Relaxed crystal structures

LaN (R3m), relaxed in HSE06:
{"group": "R3m", "cell": {"a": 3.747, "c": 9.164}, "sites": [["La", "3a", 0, 0, 0], ["N", "3a", 0, 0, 0.4718]]}

LaN (Imm2), relaxed in r2SCAN:
{"group": "Imm2", "cell": {"a": 3.806, "b": 5.194, "c": 3.803}, "sites": [["La", "2a", 0, 0, 0], ["N", "2b", 0, 0.5, 0.0764]]}

LaN (Pnma), relaxed in r2SCAN:
{"group": "Pnma", "cell": {"a": 10.606, "b": 3.755, "c": 3.754}, "sites": [["La", "4c", 0.1247, 0.25, 0.2578], ["N", "4c", 0.8762, 0.25, 0.2681]]}

LaN (P3121), relaxed in r2SCAN:
{"group": "P3_121", "cell": {"a": 3.753, "c": 18.418}, "sites": [["La", "3a", 0.2966, 0, "1/3"], ["La", "3b", 0.3556, 0, "5/6"], ["N", "6c", 0.0287, 0.3542, 0.4168]]}

LaN (R3m), relaxed in BEEF-vdW:
{"group": "R3m", "cell": {"a": 3.776, "c": 9.23}, "sites": [["La", "3a", 0, 0, 0], ["N", "3a", 0, 0, 0.4715]]}
